Relaxed surfaces of Ca2Re2O7 (Cmc21)

Miller indices refer to the conventional cell with roughly a = 3.8 Å, b = 25.9 Å, c = 5.5 Å. A slab's termination, or an adsorbate's site, needn't be the most stable one. Unless it was free, the lattice is the bulk crystal's, which may come from another functional.

A (010) slab (8 Ca, 28 O and 8 Re atoms), relaxed in r2SCAN with the first 16 atoms held:
44
Lattice="6.6607 0 0 -2.1549 6.3025 0 0 0 26.3183" pbc="T T F"
Ca 5.573 0.777 11.692
Ca 1.166 3.929 11.692
Re 2.275 0.755 11.766
Re 4.528 3.906 11.766
O 3.401 2.33 11.858
O -1.007 5.482 11.858
O -0.765 2.928 12.866
O 1.488 6.079 12.866
O 1.469 1.33 13.489
O 3.722 4.482 13.489
O 5.61 0.751 14.442
O 1.202 3.903 14.442
Re 0.067 2.333 14.541
Re 2.32 5.484 14.541
Ca 3.375 2.349 14.636
Ca -1.032 5.5 14.636
O -0.898 3.023 7.563
O 1.355 6.174 7.563
O 1.367 1.404 8.18
Ca 3.646 2.155 8.184
O 3.62 4.555 8.18
Ca -0.762 5.307 8.184
Re 0.056 2.341 8.986
Re 2.309 5.492 8.986
O 5.543 0.799 9.09
O 1.135 3.95 9.091
O 3.177 0.11 10.181
O 5.43 3.261 10.181
O 0.863 1.764 10.825
O 3.116 4.915 10.825
O 3.084 0.177 15.541
O 5.337 3.328 15.541
O 0.969 1.689 16.136
O 3.222 4.84 16.136
O 3.333 2.379 17.242
O -1.076 5.531 17.242
Re 2.252 0.771 17.342
Re 4.505 3.922 17.342
Ca 5.832 0.593 18.134
Ca 1.425 3.744 18.135
O -0.858 2.996 18.177
O 1.394 6.146 18.177
O 1.285 1.463 18.751
O 3.537 4.614 18.751

A (010) slab (8 Ca, 28 O and 8 Re atoms), relaxed in r2SCAN with the first 16 atoms held:
44
Lattice="6.6607 0 0 -2.1549 6.3025 0 0 0 26.9415" pbc="T T F"
O 0.068 2.333 11.716
O 2.321 5.484 11.716
Re 5.594 0.763 11.815
Re 1.186 3.914 11.815
Ca 2.241 0.779 11.91
Ca 4.494 3.93 11.91
O 4.225 1.741 12.831
O -0.182 4.892 12.831
O 6.515 0.104 13.355
O 2.107 3.256 13.355
O 2.161 0.836 14.471
Re 3.329 2.382 14.547
O 4.414 3.987 14.471
Re -1.079 5.533 14.547
O 4.565 1.498 15.554
O 0.157 4.649 15.554
O 4.239 1.731 7.675
O -0.168 4.883 7.675
O 6.384 0.198 8.234
O 1.977 3.349 8.234
Ca -0.178 2.508 8.597
Ca 2.075 5.659 8.597
Re 3.311 2.395 9.026
Re -1.097 5.547 9.026
O 2.198 0.81 9.142
O 4.451 3.961 9.141
O 4.713 1.393 10.193
O 0.305 4.544 10.192
O 2.587 2.912 10.805
O -1.82 6.063 10.805
Ca 0.153 2.271 15.776
Ca 2.406 5.422 15.776
O 2.425 3.031 16.088
O -1.982 6.183 16.088
O -0.958 3.061 17.77
O 1.295 6.212 17.77
Ca 3.51 2.259 18.015
Ca -0.897 5.41 18.015
O 5.726 0.69 18.867
Re 0.277 2.242 18.865
O 1.318 3.841 18.867
Re 2.53 5.393 18.865
O 1.619 1.193 19.324
O 3.871 4.344 19.324
